Relaxed structures from a DFT study of these cases:
- an O vacancy near the interface of amorphous SiO2 on amorphous InGaZnO4
- an O vacancy with added S near the interface of amorphous SiO2 on amorphous InGaZnO4

They can include metastable forms and reference structures, such as a clean host or a free molecule. Learned potentials proposed many of the starting structures, and made any amorphous part.

A periodic cell (Ga20In20O149SSi35Zn20, charge +3, net moment 1 μB), relaxed in r2SCAN:
245
Lattice="11 0 0 0 11 0 0 0 26.3236" pbc="T T T"
O 4.814 10.301 0.001
Si 9.399 10.101 0.053
O 7.711 10.026 0.202
O 9.948 0.542 0.386
Zn 8.964 2.093 0.411
Zn 0.539 5.803 0.404
O 1.601 7.507 0.518
O 6.819 1.92 0.561
O 2.1 2.533 0.631
O 4.701 3.751 0.608
Ga 6.311 0.163 0.707
O 2.2 10.432 0.806
In 5.478 5.81 0.931
O 9.654 6.032 0.907
O 6.731 7.467 1.12
O 10.091 9.052 1.102
Zn 2.992 3.909 1.83
In 8.746 7.583 1.796
Ga 0.889 8.781 1.844
O 9.114 3.311 1.901
In 1.816 1.053 2.085
O 1.075 4.802 2.102
O 5.931 10.827 2.461
O 4.219 5.477 2.616
Zn 4.452 9.481 2.612
Ga 10.662 3.716 2.729
O 2.595 8.533 2.865
Zn 7.758 2.609 2.972
O 0.63 10.38 3.04
O 10.854 7.606 3.12
O 5.928 2.921 3.17
O 0.468 2.174 3.33
O 3.115 2.549 3.264
O 3.417 10.965 3.417
O 8.121 8.678 3.46
O 6.939 5.639 3.623
Zn 3.564 7.027 3.629
Zn 0.704 5.983 3.692
Zn 7.436 10.44 3.686
Ga 5.437 4.573 3.753
In 4.937 1.291 3.948
O 8.436 1.087 3.973
Ga 2.08 9.943 4.135
O 5.018 8.302 4.216
O 10.194 4.677 4.331
Zn 6.757 7.481 4.327
In 10.468 0.719 4.487
In 9.772 8.258 4.812
Ga 2.31 2.296 4.919
O 2.26 6.225 4.862
O 6.248 0.051 5.211
In 8.254 5.081 5.236
O 1.508 0.667 5.331
O 4.684 4.798 5.42
O 7.12 3.379 5.654
O 8.206 7.107 5.692
O 1.847 9.105 5.702
O 9.795 10.106 5.662
O 4.022 2.021 5.764
Zn 5.193 9.475 5.802
O 1.618 3.69 5.92
In 7.777 1.4 6.137
Zn 10.682 3.776 6.105
O 9.915 1.979 6.182
Ga 2.979 4.942 6.181
O 10.957 7.12 6.217
Ga 1.757 7.42 6.27
Ga 5.508 3.66 6.729
O 3.9 10.337 7.016
O 9.268 4.89 7.213
In 1.689 10.645 7.176
O 5.719 8.3 7.342
Ga 4.315 1.095 7.412
O 2.961 6.501 7.352
O 5.957 1.929 7.489
Ga 9.831 6.669 7.605
Zn 9.628 10.052 7.584
O 3.745 4.005 7.701
O 6.36 5.04 7.757
O 7.66 10.656 7.848
Zn 5.073 6.507 7.882
Ga 7.27 8.812 8.129
Zn 10.288 1.824 8.182
O 9.025 8.236 8.194
O 2.658 1.312 8.323
O 0.044 0.045 8.377
O 8.383 2.275 8.377
Ga 7.802 4.077 8.516
O 1.959 8.873 8.51
Ga 2.418 3.124 8.617
O 0.561 3.32 8.721
O 0.157 6.299 8.919
Ga 6.841 1.052 9.005
In 4.088 9.466 8.982
O 4.996 0.385 9.35
In 2.156 6.908 9.432
O 4.32 7.431 9.593
Ga 10.76 4.67 9.686
O 6.552 3.251 9.864
O 8.904 4.843 9.88
O 6.894 8.671 9.969
Zn 0.978 9.623 10.06
O 3.295 3.136 10.317
O 7.591 0.566 10.644
Zn 5.113 4.25 10.591
In 3.34 1.074 10.745
O 2.865 10.082 10.773
Ga 5.659 7.606 10.893
O 10.383 10.2 10.926
O 6.351 5.932 11.026
In 8.393 9.655 11.02
In 7.869 2.531 11.294
Ga 8.131 5.739 11.341
O 1.495 7.925 11.265
O 9.893 2.363 11.371
O 0.513 4.874 11.381
Zn 2.173 3.891 11.746
O 3.76 5.254 11.71
Ga 10.723 0.802 11.787
O 9.018 7.267 11.839
O 1.426 1.492 11.866
O 5.01 8.737 12.173
In 0.12 6.881 12.344
O 8.325 4.327 12.541
O 6.176 2.613 12.584
Zn 10.383 3.787 12.691
In 2.912 8.975 12.685
O 3.85 1.166 12.834
O 7.682 9.649 12.996
S 4.103 5.969 13.108
O 2.847 6.834 13.401
O 10.065 0.087 13.457
Si 5.207 1.676 13.508
O 2.485 3.571 13.649
Zn 8.618 8.034 13.7
Ga 5.867 9.398 13.707
O 10.529 5.507 13.773
O 10.56 8.411 13.764
O 1.507 10.241 13.806
Zn 8.056 0.247 14.029
O 6.033 0.386 14.022
In 1.893 1.487 13.968
O 10.972 2.611 14.193
In 7.136 3.784 14.197
Si 10.958 9.914 14.201
O 8.327 2.088 14.441
Si 3.716 4.18 14.473
O 4.873 2.972 14.587
O 6.791 7.994 14.648
O 4.155 9.331 14.552
O 6.355 5.39 15.03
Si 9.726 2.53 15.197
Si 9.961 5.508 15.271
O 8.734 6.597 15.383
O 9.229 4.064 15.576
Si 7.074 6.706 15.594
O 3.465 5.079 15.762
O 10.521 10.061 15.765
O 2.508 1.674 15.891
Si 4.17 9.511 16.182
O 0.181 5.699 16.259
O 9.989 1.557 16.436
O 5.526 10.363 16.447
O 8.062 10.801 16.47
O 2.853 10.228 16.755
Si 9.672 10.993 16.778
O 4.39 8.114 16.938
O 6.723 6.927 17.136
Si 2.618 0.781 17.223
Si 6.664 0.064 17.326
O 4.467 3.519 17.419
Si 3.596 4.854 17.375
O 6.367 1.654 17.469
Si 0.609 5.477 17.795
O 2.071 4.782 17.902
Si 5.342 7.267 17.934
O 1.311 0.923 18.153
O 3.889 1.151 18.182
Si 5.047 2.269 18.226
O 4.448 5.95 18.193
O 10.034 10.684 18.3
O 0.634 6.981 18.372
O 10.511 4.537 18.514
O 6.732 10.423 18.796
Si 0.045 0.686 19.117
O 10.172 2.026 19.34
O 5.851 7.995 19.284
O 2.704 8.16 19.578
O 5.459 2.789 19.698
Si 10.343 3.557 19.799
Si 1.281 7.406 19.777
Si 6.027 9.496 19.921
O 4.508 9.914 20.309
O 0.502 0.048 20.509
O 3.195 3.909 20.453
O 1.55 6.055 20.604
O 0.299 8.412 20.566
O 0.685 3.594 20.677
O 9.064 4.053 20.672
Si 4.75 3.712 20.823
O 5.357 5.215 20.942
Si 3.468 8.81 20.863
Si 1.871 4.566 21.104
O 6.861 9.634 21.278
Si 0.776 9.73 21.395
O 4.165 7.591 21.686
O 2.35 9.562 21.758
Si 5.117 6.346 22.082
O 4.89 2.958 22.239
Si 8.808 3.934 22.265
O 6.577 6.929 22.392
O 7.502 3.048 22.57
O 2.02 4.691 22.7
O 6.148 0.766 22.805
O 9.002 8.021 22.812
O 10.955 9.827 22.759
Si 6.861 10.315 22.766
O 10.182 3.369 22.898
O 8.611 5.386 23.02
Si 6.13 2.346 23.071
O 8.438 10.6 23.061
Si 7.946 6.873 23.205
O 4.462 5.582 23.382
Si 9.53 9.459 23.377
O 6.198 9.338 23.844
Si 3.009 5.048 23.91
Si 10.623 3.412 24.454
O 5.851 2.684 24.633
O 0.799 2.329 24.674
O 3.061 3.678 24.787
O 2.425 6.309 24.772
O 7.665 6.918 24.815
O 9.728 9.393 24.969
O 3.032 0.91 25.087
O 10.954 4.893 25.069
O 2.882 9.073 25.052
O 9.173 3.146 25.189
Si 2.277 2.355 25.344
In 8.76 5.225 25.586
In 6.268 8.437 25.629
Si 2.814 7.577 25.715
Si 3.211 10.47 25.85
Si 6.01 3.187 26.152
O 4.361 7.305 26.224
O 6.922 4.543 26.291

A periodic cell (Ga20In20O149SSi35Zn20, charge +3, net moment 1 μB), relaxed in r2SCAN:
245
Lattice="11 0 0 0 11 0 0 0 26.3236" pbc="T T T"
O 6.916 4.532 0.062
Si 9.329 10.09 0.064
O 4.68 10.286 0.141
O 7.638 10.003 0.204
O 9.843 0.549 0.361
O 6.715 1.9 0.429
Zn 8.857 2.104 0.399
Zn 0.512 5.803 0.402
O 4.636 3.789 0.536
O 1.583 7.492 0.539
O 2.085 2.508 0.632
Ga 6.244 0.158 0.689
O 2.032 10.393 0.794
In 5.45 5.812 0.932
O 9.631 6.031 0.949
O 6.715 7.462 1.132
O 10.035 9.078 1.148
Zn 2.999 3.895 1.815
In 8.716 7.58 1.841
Ga 0.895 8.822 1.824
O 9.098 3.263 1.934
In 1.817 1.048 2.1
O 1.078 4.776 2.076
O 5.978 10.86 2.473
O 4.26 5.47 2.644
Zn 4.499 9.488 2.59
Ga 10.663 3.695 2.721
O 2.629 8.545 2.858
Zn 7.792 2.601 3.1
O 5.948 2.951 3.133
O 10.894 7.617 3.115
O 0.638 10.363 3.103
O 0.49 2.167 3.345
O 3.141 2.567 3.273
O 3.435 10.991 3.35
O 8.111 8.64 3.548
Zn 0.733 5.975 3.638
Zn 3.62 7.048 3.61
Zn 7.439 10.423 3.718
Ga 5.474 4.585 3.793
O 6.962 5.679 3.778
In 4.971 1.303 3.928
O 8.468 1.047 4.036
Ga 2.139 9.949 4.137
O 5.053 8.321 4.225
O 10.223 4.684 4.312
In 10.513 0.717 4.529
Zn 6.786 7.488 4.541
O 2.308 6.185 4.818
In 9.834 8.299 4.793
Ga 2.355 2.297 4.929
O 6.24 0.053 5.224
O 1.586 0.652 5.344
In 8.302 5.035 5.305
O 4.706 4.789 5.469
O 7.14 3.318 5.605
O 2.112 9.126 5.74
O 9.864 10.107 5.724
O 4.077 2.026 5.77
O 8.394 7.067 5.815
Zn 5.192 9.466 5.844
O 1.66 3.682 5.929
Zn 10.738 3.793 6.084
Ga 1.821 7.416 6.141
In 7.82 1.362 6.193
O 9.991 2.004 6.17
Ga 3 4.925 6.226
O 0.03 7.247 6.221
Ga 5.547 3.619 6.727
O 5.912 8.095 7.13
O 9.394 4.871 7.222
O 4.053 10.301 7.19
In 1.74 10.667 7.214
Ga 4.356 1.096 7.42
O 2.905 6.509 7.354
O 5.979 1.92 7.535
Ga 9.793 6.72 7.496
O 6.438 4.959 7.749
Zn 9.646 10.068 7.657
O 3.764 4.035 7.773
Zn 5.151 6.454 7.888
O 7.641 10.633 7.856
Ga 7.272 8.784 8.106
Zn 10.361 1.869 8.174
O 2.716 1.329 8.302
O 8.428 2.223 8.28
O 9.049 8.253 8.29
O 0.07 0.093 8.37
Ga 7.795 3.972 8.611
O 2.022 9.078 8.641
Ga 2.5 3.094 8.72
O 0.644 3.327 8.846
O 0.202 6.307 8.824
Ga 6.892 1.08 9.087
In 4.101 9.591 9.226
In 2.08 7.088 9.287
O 5.034 0.464 9.541
O 4.261 7.432 9.514
Ga 10.715 4.733 9.627
O 6.68 3.06 9.912
O 8.88 4.845 9.873
O 6.793 8.62 9.931
Zn 1.078 9.723 10.251
O 3.32 3.202 10.484
O 7.715 0.416 10.633
O 6.221 5.736 10.817
Ga 5.612 7.461 10.816
Zn 5.201 3.917 10.876
In 8.46 9.464 10.991
O 2.95 10.147 11.003
O 10.422 10.221 10.975
In 3.617 1.116 11.114
O 1.536 7.871 11.182
O 9.799 2.322 11.435
O 0.404 4.875 11.356
Ga 8.006 5.605 11.363
In 7.736 2.272 11.584
Zn 1.783 3.543 11.692
O 8.944 7.141 11.757
Ga 10.711 0.816 11.892
O 1.432 1.579 11.953
O 5.635 2.216 12.124
O 4.964 8.471 12.194
In 0.278 6.78 12.448
O 8.047 4.184 12.587
Zn 10.151 3.825 12.674
In 2.884 8.795 12.843
O 4.304 5.097 12.945
O 7.736 9.445 12.951
O 3.686 1.088 13.275
O 10.061 0.032 13.512
O 2.226 6.693 13.496
Si 5.229 1.509 13.579
O 2.171 3.951 13.564
S 5.521 5.996 13.6
Zn 8.664 7.834 13.633
O 6.084 0.126 13.713
O 10.535 8.339 13.693
Ga 5.931 9.188 13.662
O 10.21 5.515 13.761
O 1.495 10.109 13.799
Zn 8.052 0.099 14.025
Si 2.935 5.31 13.984
In 1.887 1.804 14.133
O 10.887 2.629 14.118
Si 10.96 9.819 14.201
O 8.283 2.027 14.3
In 7.015 3.85 14.515
O 4.234 9.142 14.582
O 5.457 2.581 14.721
O 6.989 7.801 14.687
Si 9.649 2.446 15.12
Si 9.957 5.416 15.352
O 3.445 5.393 15.507
O 9.184 3.969 15.604
O 6.655 5.339 15.832
O 8.955 6.616 15.805
O 10.473 9.916 15.76
Si 7.322 6.788 15.948
O 2.165 1.935 16.092
O 0.348 5.461 16.121
Si 4.186 9.628 16.157
O 9.977 1.452 16.326
O 5.515 10.543 16.297
O 2.862 10.447 16.545
O 8.03 10.757 16.466
Si 9.649 10.907 16.738
O 4.556 3.618 17.082
Si 3.726 4.984 17.065
Si 2.562 0.902 17.247
O 4.365 8.398 17.163
Si 6.631 0.108 17.303
O 6.839 7.457 17.309
O 6.429 1.706 17.48
Si 0.763 5.418 17.689
O 2.268 4.845 17.768
O 4.617 6.022 17.937
Si 5.067 2.436 18.038
Si 5.361 7.444 18.004
O 3.896 1.322 18.082
O 0.687 6.944 18.23
O 1.37 0.775 18.322
O 10.011 10.652 18.267
O 10.682 4.492 18.455
O 6.571 10.395 18.745
Si 10.988 0.646 19.126
O 10.154 2.025 19.241
O 5.419 3.041 19.494
O 5.732 8.002 19.48
O 2.663 8.097 19.59
Si 10.392 3.536 19.735
Si 1.214 7.375 19.693
Si 5.914 9.556 19.97
O 4.388 9.96 20.35
O 3.152 3.989 20.442
O 0.216 8.402 20.445
O 1.372 6.013 20.538
O 0.266 0.04 20.578
O 9.118 4.077 20.594
O 0.689 3.498 20.68
Si 4.724 3.824 20.716
O 5.292 5.335 20.9
Si 3.367 8.817 20.872
Si 1.802 4.567 21.089
O 6.768 9.766 21.307
Si 0.64 9.686 21.361
O 2.215 9.569 21.712
O 4.037 7.638 21.774
O 4.93 2.988 22.079
Si 5.019 6.396 22.092
Si 8.812 3.954 22.179
O 7.528 3.027 22.451
O 6.463 6.99 22.452
O 1.933 4.742 22.686
O 8.89 8.024 22.812
O 10.877 9.713 22.763
Si 6.797 10.376 22.823
O 6.105 0.832 22.913
O 10.16 3.411 22.885
O 8.538 5.396 22.915
Si 6.127 2.43 22.998
O 8.383 10.606 23.12
Si 7.866 6.85 23.186
O 4.391 5.557 23.362
Si 9.449 9.432 23.403
Si 2.946 5.021 23.896
O 6.113 9.405 23.902
Si 10.556 3.417 24.45
O 5.84 2.914 24.524
O 0.713 2.318 24.706
O 2.99 3.619 24.727
O 2.389 6.254 24.821
O 7.617 6.863 24.808
O 9.66 9.342 24.997
O 2.946 0.864 25.101
O 10.89 4.896 25.081
O 2.833 9.041 25.064
O 9.1 3.158 25.174
Si 2.208 2.323 25.338
In 8.726 5.229 25.626
In 6.261 8.405 25.624
Si 2.788 7.544 25.726
Si 3.111 10.433 25.88
Si 5.958 3.228 26.094
O 4.345 7.295 26.216

A periodic cell (Ga20In20O149SSi35Zn20, charge +3, net moment 1 μB), relaxed in r2SCAN:
245
Lattice="11 0 0 0 11 0 0 0 26.3236" pbc="T T T"
O 6.936 4.543 0.079
Si 9.355 10.084 0.085
O 7.663 10.005 0.192
O 4.685 10.282 0.158
O 9.865 0.54 0.417
O 6.732 1.905 0.411
Zn 8.886 2.098 0.391
Zn 0.531 5.793 0.429
O 4.65 3.799 0.532
O 1.594 7.482 0.52
O 2.091 2.509 0.615
Ga 6.263 0.161 0.664
O 2.03 10.386 0.767
In 5.466 5.817 0.962
O 9.652 6.014 0.974
O 6.743 7.46 1.149
O 10.04 9.051 1.158
Zn 3.01 3.896 1.807
Ga 0.902 8.796 1.816
O 9.121 3.268 1.92
In 8.736 7.555 1.885
In 1.802 1.036 2.072
O 1.099 4.779 2.105
O 6.003 10.867 2.447
Zn 4.515 9.473 2.535
Ga 10.675 3.702 2.732
O 4.272 5.464 2.661
O 2.638 8.52 2.826
Zn 7.809 2.601 3.072
O 5.972 2.966 3.124
O 10.908 7.582 3.112
O 0.643 10.347 3.074
O 3.138 2.545 3.23
O 0.494 2.163 3.341
O 3.448 10.969 3.303
Zn 3.621 7.043 3.636
O 8.148 8.644 3.583
Zn 0.759 5.96 3.701
Zn 7.453 10.419 3.686
Ga 5.502 4.594 3.81
O 6.985 5.692 3.806
In 4.97 1.304 3.861
O 8.489 1.045 4.019
Ga 2.155 9.927 4.094
O 5.081 8.316 4.166
O 10.236 4.655 4.34
In 10.519 0.71 4.521
Zn 6.815 7.496 4.6
In 9.892 8.281 4.804
Ga 2.351 2.286 4.889
O 2.327 6.197 4.874
O 6.253 0.074 5.182
O 1.586 0.638 5.289
In 8.324 5.036 5.337
O 4.699 4.787 5.468
O 7.134 3.341 5.617
O 4.088 2.027 5.695
O 2.098 9.095 5.687
O 8.454 7.061 5.825
Zn 5.219 9.469 5.764
O 10.019 10.077 5.75
O 1.649 3.649 5.922
Zn 10.728 3.749 6.13
In 7.791 1.383 6.152
O 9.945 1.955 6.223
Ga 2.99 4.899 6.229
O 0.076 7.214 6.233
Ga 1.866 7.421 6.254
Ga 5.52 3.615 6.729
O 5.99 8.062 6.99
O 4.052 10.256 7.076
In 1.647 10.608 7.133
Ga 4.337 1.053 7.306
O 9.429 4.862 7.255
O 2.965 6.458 7.405
O 5.96 1.895 7.496
Ga 9.851 6.706 7.513
Zn 9.637 10.026 7.649
O 3.733 3.948 7.75
O 6.385 4.998 7.733
Zn 5.097 6.514 7.786
O 7.652 10.588 7.789
O 2.661 1.236 8.113
Ga 7.279 8.723 8.08
Zn 10.257 1.814 8.238
O 9.062 8.223 8.296
O 0.049 0.046 8.422
O 8.332 2.248 8.379
O 1.962 8.967 8.533
Ga 2.426 2.966 8.615
Ga 7.663 3.995 8.679
O 0.573 3.252 8.845
O 0.262 6.263 8.83
Ga 6.861 0.947 8.982
In 3.984 9.604 9.104
O 5.03 0.4 9.415
In 2.166 6.987 9.445
O 4.31 7.529 9.433
Ga 10.65 4.711 9.579
O 8.814 4.832 9.904
O 6.793 8.633 9.901
O 6.443 3.282 9.956
Zn 0.957 9.761 10.092
O 3.212 2.966 10.339
O 7.644 0.461 10.577
Zn 4.892 4.266 10.597
Ga 5.553 7.541 10.827
O 2.899 10.19 10.897
O 6.215 5.881 11.043
In 8.392 9.525 10.962
O 10.342 10.231 10.999
In 3.774 1.078 11.086
O 1.365 7.996 11.108
O 0.299 4.824 11.327
O 3.488 5.538 11.308
Zn 1.615 3.37 11.435
Ga 7.976 5.609 11.414
O 9.638 2.289 11.545
In 7.564 2.359 11.475
O 8.954 7.129 11.77
Ga 10.607 0.793 11.962
O 1.308 1.524 12.004
O 5.578 1.958 12.099
In 0.096 6.836 12.334
O 4.863 8.452 12.251
Zn 10.093 3.806 12.688
O 7.902 4.194 12.663
In 2.775 8.888 12.739
Si 2.951 5.432 12.842
O 7.645 9.467 12.901
O 2.418 3.953 13.186
O 3.641 0.954 13.291
O 2.08 6.74 13.259
O 10.005 0.008 13.591
Si 5.175 1.409 13.602
Zn 8.589 7.887 13.61
O 10.2 5.48 13.741
O 10.455 8.325 13.742
Ga 5.853 9.164 13.695
O 1.442 10.068 13.821
O 6.056 0.075 13.917
Zn 8.026 0.092 14.03
In 1.932 1.926 14.063
O 10.926 2.689 14.178
Si 10.922 9.789 14.252
O 8.32 1.992 14.432
S 4.445 5.965 14.402
O 5.366 2.598 14.641
In 7.056 3.695 14.614
O 6.887 7.761 14.599
O 4.172 9.125 14.632
Si 9.708 2.447 15.193
Si 9.944 5.426 15.327
O 3.565 5.489 15.619
O 9.21 3.97 15.666
O 6.575 5.306 15.692
O 8.879 6.595 15.723
Si 7.251 6.752 15.84
O 10.488 9.89 15.826
O 2.265 1.944 16.027
O 0.313 5.547 16.129
Si 4.161 9.584 16.207
O 10.047 1.44 16.384
O 5.521 10.439 16.429
O 8.057 10.757 16.53
O 2.865 10.432 16.619
Si 9.679 10.901 16.791
O 4.59 3.643 17.121
Si 2.582 0.93 17.22
Si 3.803 5.018 17.229
O 6.809 7.404 17.228
O 4.316 8.3 17.172
Si 6.655 0.101 17.344
O 6.427 1.711 17.432
O 2.284 4.92 17.735
Si 0.759 5.478 17.678
Si 5.398 7.459 18.032
O 3.901 1.345 18.092
Si 5.091 2.427 18.055
O 4.694 6.008 18.126
O 1.366 0.879 18.272
O 0.698 6.99 18.25
O 10.048 10.662 18.324
O 10.728 4.508 18.456
O 6.628 10.499 18.838
Si 0.032 0.685 19.137
O 10.171 2.046 19.285
O 5.464 3.034 19.504
O 5.835 8.064 19.462
O 2.693 8.12 19.609
Si 10.438 3.562 19.745
Si 1.236 7.411 19.712
Si 5.967 9.602 20.013
O 3.219 4.069 20.406
O 4.429 9.961 20.383
O 1.391 6.043 20.547
O 0.249 8.442 20.468
O 0.398 0.082 20.572
O 9.169 4.123 20.599
O 0.753 3.519 20.669
Si 4.779 3.838 20.723
O 5.399 5.324 20.938
Si 3.409 8.815 20.899
Si 1.855 4.6 21.078
Si 0.697 9.723 21.378
O 6.806 9.777 21.361
O 4.092 7.615 21.761
O 2.261 9.551 21.76
O 4.939 2.983 22.079
Si 5.085 6.393 22.115
Si 8.843 3.983 22.178
O 7.543 3.069 22.431
O 6.51 7.023 22.487
O 1.998 4.75 22.672
O 8.941 8.055 22.832
O 10.902 9.786 22.759
O 6.141 0.858 22.937
O 10.185 3.422 22.882
O 8.583 5.421 22.921
Si 6.824 10.398 22.87
Si 6.154 2.457 23.001
Si 7.923 6.876 23.206
O 8.407 10.63 23.176
O 4.448 5.553 23.377
Si 9.494 9.467 23.424
Si 2.996 5.016 23.897
O 6.122 9.437 23.944
Si 10.58 3.418 24.448
O 5.871 2.958 24.519
O 0.735 2.313 24.686
O 3.02 3.608 24.714
O 2.432 6.246 24.815
O 7.676 6.88 24.827
O 9.731 9.37 25.012
O 2.97 0.859 25.09
O 10.916 4.888 25.097
O 2.862 9.031 25.054
O 9.12 3.153 25.167
Si 2.228 2.317 25.325
In 8.752 5.222 25.649
In 6.294 8.392 25.639
Si 2.813 7.538 25.724
Si 3.123 10.426 25.871
Si 5.978 3.244 26.096
O 4.368 7.296 26.231

A periodic cell (Ga20In20O149SSi35Zn20, charge +2), relaxed in r2SCAN:
245
Lattice="11 0 0 0 11 0 0 0 26.3236" pbc="T T T"
Si 9.316 10.069 0.095
O 4.675 10.264 0.118
O 7.622 9.987 0.158
O 6.702 1.901 0.426
O 9.801 0.526 0.464
Zn 8.83 2.103 0.53
O 4.611 3.782 0.528
Zn 0.471 5.776 0.47
O 1.549 7.463 0.512
Ga 6.249 0.154 0.646
O 2.048 2.489 0.594
O 2.002 10.367 0.728
In 5.449 5.802 0.936
O 9.582 5.988 0.99
O 6.71 7.454 1.158
O 9.994 9.014 1.152
Zn 2.98 3.899 1.771
Ga 0.876 8.758 1.835
In 8.691 7.535 1.943
In 1.792 1.002 2.04
O 9.089 3.202 2.094
O 1.079 4.763 2.121
O 6.014 10.854 2.422
Zn 4.525 9.451 2.516
O 4.293 5.458 2.65
Ga 10.683 3.68 2.796
O 2.612 8.502 2.811
O 3.141 2.529 3.138
O 6.016 2.992 3.118
O 10.897 7.532 3.099
O 0.642 10.32 3.072
O 3.44 10.958 3.209
Zn 7.836 2.545 3.347
O 0.541 2.143 3.386
Zn 3.649 7.052 3.614
O 8.177 8.646 3.666
In 4.95 1.324 3.763
Ga 5.534 4.616 3.801
O 7.013 5.731 3.848
Zn 0.788 5.941 3.767
Zn 7.378 10.383 3.75
O 5.099 8.327 4.105
Ga 2.18 9.927 4.089
O 8.514 0.921 4.162
O 10.283 4.631 4.397
In 10.561 0.674 4.573
Zn 6.831 7.506 4.743
Ga 2.299 2.309 4.78
In 9.968 8.264 4.826
O 2.391 6.199 4.853
O 6.137 0.12 5.146
O 1.682 0.609 5.256
In 8.378 5.026 5.312
O 4.756 4.796 5.469
O 4.066 2.088 5.563
O 7.19 3.295 5.633
O 2.393 9.1 5.693
Zn 5.144 9.47 5.72
O 1.665 3.686 5.822
O 8.596 7.031 5.848
O 10.505 9.965 5.833
O 10.023 1.905 6.244
Zn 10.777 3.694 6.245
Ga 3.033 4.873 6.216
O 0.204 7.155 6.21
In 7.781 1.306 6.302
Ga 1.986 7.443 6.255
Ga 5.556 3.632 6.738
O 6.141 7.988 6.731
Ga 4.234 1.079 7.078
In 1.559 10.55 7.103
O 4.256 10.275 7.199
O 9.391 4.854 7.266
O 3.09 6.439 7.357
O 5.846 1.875 7.522
Ga 9.982 6.685 7.527
O 7.853 10.479 7.456
Zn 9.73 9.985 7.644
O 3.748 3.868 7.714
Zn 5.141 6.606 7.701
O 6.399 5 7.761
Ga 7.378 8.721 7.872
O 2.645 1.201 8.04
Zn 10.231 1.783 8.289
O 8.331 2.3 8.275
O 9.141 8.174 8.282
O 0.063 0.048 8.486
Ga 7.893 4.094 8.506
O 1.959 8.933 8.517
Ga 2.436 2.922 8.656
O 0.583 3.272 8.699
O 0.363 6.223 8.814
In 3.939 9.783 9.206
Ga 6.418 1.434 9.271
O 4.447 7.75 9.255
In 2.338 6.924 9.446
Ga 10.83 4.684 9.656
O 6.861 8.81 9.685
O 4.86 0.562 9.825
O 6.507 3.273 9.883
O 8.966 4.726 9.92
Zn 0.921 9.602 10.101
Zn 5.024 4.495 10.155
O 7.629 0.683 10.435
O 3.176 2.981 10.36
O 3.513 5.599 10.588
Ga 5.675 7.679 10.641
O 6.424 6.032 10.663
In 8.388 9.769 10.707
O 2.722 10.155 10.942
O 10.367 10.239 11.006
In 3.31 1.115 11.228
O 1.457 7.892 11.176
Ga 8.104 5.697 11.302
In 7.827 2.522 11.432
O 0.508 4.872 11.377
O 9.856 2.282 11.498
Zn 2.409 4.334 11.559
O 9.116 7.134 11.736
Ga 10.756 0.762 12.001
O 4.901 8.607 12.031
O 1.405 1.523 12.171
In 0.215 6.817 12.447
O 6.057 2.375 12.521
Zn 10.405 3.775 12.641
O 8.088 4.335 12.577
O 7.639 9.529 12.631
In 2.806 8.799 12.742
O 3.794 1.202 13.274
Zn 8.598 8.028 13.405
O 2.555 4.141 13.522
S 5.172 5.817 13.469
O 2.262 6.78 13.518
Ga 5.829 9.272 13.507
O 10.064 10.973 13.591
Si 5.326 1.513 13.703
Zn 8.074 0.09 13.803
O 10.31 5.436 13.761
O 10.447 8.286 13.836
O 6.107 0.09 13.853
O 1.474 9.969 13.855
In 2.004 2.088 14.113
O 8.367 1.959 14.22
O 10.954 2.73 14.249
Si 3.084 5.546 14.163
In 6.98 3.631 14.252
Si 10.956 9.758 14.298
O 4.183 9.188 14.518
O 6.914 8.085 14.567
O 6.152 5.554 14.896
O 5.458 2.482 14.977
Si 9.644 2.432 15.123
Si 9.789 5.372 15.268
O 9.013 3.93 15.548
O 8.586 6.437 15.538
Si 7.026 6.846 15.578
O 3.279 5.565 15.748
O 10.477 9.921 15.857
O 2.233 2.034 16.079
Si 4.129 9.643 16.096
O 0.05 5.543 16.221
O 9.937 1.471 16.365
O 5.468 10.504 16.384
O 2.832 10.497 16.517
O 8.004 10.761 16.55
Si 9.616 10.923 16.785
O 6.506 7.025 17.06
O 4.235 8.348 17.052
Si 2.547 0.954 17.209
O 4.468 3.713 17.199
Si 6.599 0.139 17.325
Si 3.506 4.992 17.254
O 6.385 1.74 17.491
Si 0.545 5.437 17.748
O 2.011 4.749 17.834
Si 5.171 7.39 17.941
O 3.859 1.346 18.094
Si 5.026 2.458 18.051
O 4.295 6.064 18.181
O 1.322 0.861 18.253
O 0.598 6.966 18.28
O 9.995 10.679 18.32
O 10.464 4.55 18.549
O 6.568 10.486 18.802
Si 10.993 0.681 19.13
O 10.124 2.033 19.31
O 5.769 8.036 19.299
O 5.398 3.015 19.525
O 2.619 8.126 19.59
Si 1.172 7.403 19.718
Si 10.303 3.546 19.807
Si 5.907 9.547 19.93
O 4.38 9.922 20.334
O 3.13 4.021 20.43
O 0.189 8.437 20.477
O 0.378 0.074 20.562
O 1.356 6.055 20.575
O 0.639 3.553 20.699
Si 4.696 3.806 20.731
O 9.031 4.046 20.688
O 5.318 5.292 20.928
Si 3.357 8.797 20.877
Si 1.78 4.595 21.09
O 6.738 9.668 21.299
Si 0.656 9.717 21.374
O 4.066 7.602 21.726
O 2.221 9.531 21.758
O 4.859 2.955 22.092
Si 5.038 6.369 22.101
Si 8.752 3.922 22.271
O 7.455 3.017 22.537
O 6.483 6.963 22.46
O 1.932 4.741 22.684
O 10.851 9.783 22.749
O 6.055 0.778 22.846
O 8.919 8.007 22.849
Si 6.753 10.319 22.799
Si 6.049 2.372 23.008
O 10.1 3.36 22.951
O 8.523 5.371 23.018
O 8.334 10.574 23.108
Si 7.872 6.852 23.23
O 4.396 5.543 23.369
Si 9.444 9.447 23.412
Si 2.946 5.002 23.895
O 6.072 9.366 23.893
O 5.738 2.806 24.539
Si 10.539 3.377 24.508
O 0.705 2.274 24.68
O 2.98 3.591 24.703
O 2.393 6.231 24.814
O 7.615 6.891 24.844
O 2.837 9.006 25.036
O 9.696 9.401 24.998
O 2.954 0.841 25.065
O 10.89 4.861 25.119
Si 2.2 2.292 25.311
O 9.109 3.121 25.278
In 8.716 5.219 25.637
In 6.241 8.4 25.646
Si 2.773 7.52 25.723
Si 3.102 10.406 25.847
Si 5.922 3.205 26.084
O 4.328 7.281 26.232
O 6.871 4.528 26.302
